Relaxed surfaces of BaPd2Ga2 (I4/mmm)

Miller indices refer to the conventional cell with roughly a = 4.4 Å, c = 10.9 Å. A slab's termination, or an adsorbate's site, needn't be the most stable one. Unless it was free, the lattice is the bulk crystal's, which may come from another functional.

A (001) slab (6 Ba, 12 Ga and 12 Pd atoms), relaxed in PBEsol:
30
Lattice="6.2831 0 0 0 6.2831 0 0 0 31.8197" pbc="T T F"
Ba 0 0 8.185
Ga 3.142 0 9.459
Ga 0 3.142 9.453
Pd 1.589 1.591 10.578
Pd 4.694 1.591 10.578
Pd 1.589 4.692 10.578
Pd 4.694 4.692 10.578
Ga 0 0 11.732
Ga 3.142 3.142 11.784
Ba 3.142 0 13.254
Ba 0 3.142 13.267
Ga 0 0 14.703
Ga 3.142 3.142 14.766
Pd 1.55 1.571 15.91
Pd 4.733 1.571 15.91
Pd 1.55 4.712 15.91
Pd 4.733 4.712 15.91
Ga 3.142 0 17.053
Ga 0 3.142 17.117
Ba 0 0 18.553
Ba 3.142 3.142 18.566
Ga 3.142 0 20.035
Ga 0 3.142 20.088
Pd 1.589 1.551 21.242
Pd 4.694 1.551 21.242
Pd 1.589 4.732 21.242
Pd 4.694 4.732 21.242
Ga 0 0 22.367
Ga 3.142 3.142 22.361
Ba 0 3.142 23.635

A (001) slab (3 Ba, 6 Ga and 6 Pd atoms), relaxed in PBEsol with the first 5 atoms held:
15
Lattice="4.4428 0 0 0 4.4428 0 0 0 30.3231" pbc="T T F"
Ga 2.221 2.221 13.24
Pd 2.221 0 14.413
Pd 0 2.221 14.413
Ga 0 0 15.587
Ba 2.221 2.221 17.083
Ga 0 0 8.04
Pd 2.221 0 9.133
Pd 0 2.221 9.133
Ga 2.221 2.221 10.299
Ba 0 0 11.763
Ga 0 0 18.577
Pd 2.221 0 19.754
Pd 0 2.221 19.754
Ga 2.221 2.221 20.95
Ba 0 0 22.21

A (103) slab (6 Ba, 12 Ga and 12 Pd atoms), relaxed in PBEsol:
30
Lattice="4.4428 0 0 -2.2214 8.5397 0 0 0 31.0796" pbc="T T F"
Pd 2.221 1.655 8.367
Ga 0 7.762 8.433
Ba 2.221 5.121 8.558
Ga 0 2.516 8.888
Pd 2.222 8.52 9.307
Pd -0.001 6.735 10.698
Ga -0.002 4.272 11.106
Ba 2.22 1.623 11.446
Ga 2.221 7.49 11.601
Pd 2.219 5.02 12.037
Pd -0.003 3.311 13.438
Ga -0.002 0.836 13.97
Ba 0 6.699 14.142
Ga 2.219 4.048 14.359
Pd 2.219 1.59 14.841
Pd 2.224 8.299 16.238
Ga 2.224 5.841 16.721
Ba 0 3.19 16.937
Ga 2.224 0.514 17.11
Pd 0.003 6.579 17.641
Pd 2.223 4.869 19.042
Ga 2.222 2.399 19.479
Ba 2.223 8.266 19.634
Ga 0.002 5.618 19.973
Pd 0.001 3.154 20.382
Pd 2.221 1.369 21.773
Ga 0 7.373 22.192
Ba 2.222 4.769 22.521
Ga 0 2.127 22.646
Pd 2.222 8.234 22.712

A (101) slab (4 Ba, 8 Ga and 8 Pd atoms), relaxed in PBEsol:
20
Lattice="4.4428 0 0 -2.2214 5.7835 0 0 0 31.0584" pbc="T T F"
Ga 2.221 0.762 7.966
Pd 0 1.336 8.725
Ba 2.221 4 9.178
Pd 2.221 0.727 10.533
Ga 0 1.881 11.087
Ga 0 4.46 11.963
Pd 2.221 5.569 12.449
Ba 2.221 2.325 13.554
Pd 0 4.81 14.469
Ga 0 0.1 14.926
Ga 0 2.935 16.133
Pd 2.221 4.009 16.589
Ba 2.221 0.71 17.504
Pd 0 3.249 18.609
Ga 2.221 4.358 19.096
Ga 0 1.154 19.972
Pd 2.221 2.308 20.526
Ba 0 4.819 21.881
Pd 0 1.699 22.333
Ga 2.221 2.273 23.093
